Crystal record: V2SiSb3 (P-4m2)

This crystal was built from Ti2SiSb3 (P-4m2; itself a constructed crystal) by replacing Ti by V.

How was it computed?
r2SCAN: meta-GGA DFT (our DFT code), gave the structure
PBEsol: plane-wave DFT (our DFT code), relaxed for itself

Computing times, on virtual CPUs of a shared AMD EPYC server
Method | k-points | One run
r2SCAN (our DFT code) | 10×10×5 | 56 s on 1 CPU
PBEsol (our DFT code) | 10×10×5 | 45 s on 1 CPU
r2SCAN-L (VASP) | 10×10×5 | not given
MS2 (VASP) | 10×10×5 | not given
HSE06 (our DFT code) | 8×8×4 | 90 s on 4 CPUs
HISS+SOC (our DFT code) | 8×8×4 | 5.4 min on 12 CPUs
PBEsol+DMFT (w2dynamics) | 10×10×4 | not given
One run is the wall time to compute the 6-atom cell from scratch, at fixed geometry with those k-points, plus any analysis of its bands, orbitals and charges, which differs between methods. DMFT's k-points and times are for primitive cells, which can have fewer atoms, and one run covers its bands and all the iterations of its loop.

The plasma energy is the unscreened one, from the bands' slopes on the Fermi surface, which was sampled on a fine grid of its own, and not on the k-mesh. It is not the plasmon's energy, which is shifted by transitions between bands. Among metals that have been measured, Drude fits to optical data mostly come within 10% of such values for simple and noble metals. They are up to about 40% lower for transition metals and their compounds, and lower still for strongly correlated ones. The mean over directions is a root mean square. The resistivity is only the part that phonons cause in a perfect, ordered crystal, by the Boltzmann equation with harmonic phonons and no thermal expansion. In tests, half of 74 compounds measured 1.1 to 2 times r2SCAN's value, or 1.2 to 2.1 times PBEsol's, in part from their defects. A quarter measured more, carbides often several times as much, and a few about a third less than was computed. With a mean free path under about 3 nm a real metal's resistivity begins to saturate. That is left out, and may be why PBEsol puts titanium's and vanadium's about 25% high. Vanadium's is 60% high in r2SCAN, which makes its coupling too strong. The mean over directions is the inverse of the mean conductivity, and is near a polycrystal's value.

Where are the atoms?
data_V2SiSb3
_symmetry_space_group_name_H-M 'P-4m2'
_symmetry_Int_Tables_number 115
_cell_length_a 3.771
_cell_length_b 3.771
_cell_length_c 7.807
_cell_angle_alpha 90
_cell_angle_beta 90
_cell_angle_gamma 90
loop_
_atom_site_label
_atom_site_fract_x
_atom_site_fract_y
_atom_site_fract_z
Si1 0 0 0
V1 0 0.5 0.2462
Sb1 0.5 0.5 0
Sb2 0.5 0 0.3832

What does the calculation predict?
Property | Method and value
Formation energy (eV/atom) | r2SCAN gives −0.007, PBEsol gives −0.084
Volume per atom (Å³) | r2SCAN gives 18.50, PBEsol gives 18.07
Resistivity from phonons at 300 K (mean over directions), in μΩ cm | r2SCAN gives 82.9, PBEsol gives 114.3
Drude plasma energy (mean over directions), in eV | r2SCAN gives 2.32, PBEsol gives 2.26

It has no band gap in r2SCAN, and the states at the Fermi level are mainly V d. It has none in HSE06 or HISS+SOC either. Dynamical mean-field theory (PBEsol+DMFT in w2dynamics; U = 4.9 eV and J = 0.64 eV on V d; a static U of 2 eV on Sb p) describes the paramagnet at 600 K. Such results depend on U and J, and some true Mott insulators stay metals. The paramagnet is a Fermi liquid. It has a mass enhancement of 1.4 and no large unscreened d moment.

What is known of its stability?
At 0 K, r2SCAN finds no imaginary vibration in a supercell of 192 atoms, though the machine-learned potential SevenNet-l3i5 finds it unstable, with imaginary vibration in a supercell of 24 atoms (down to 26i cm⁻¹).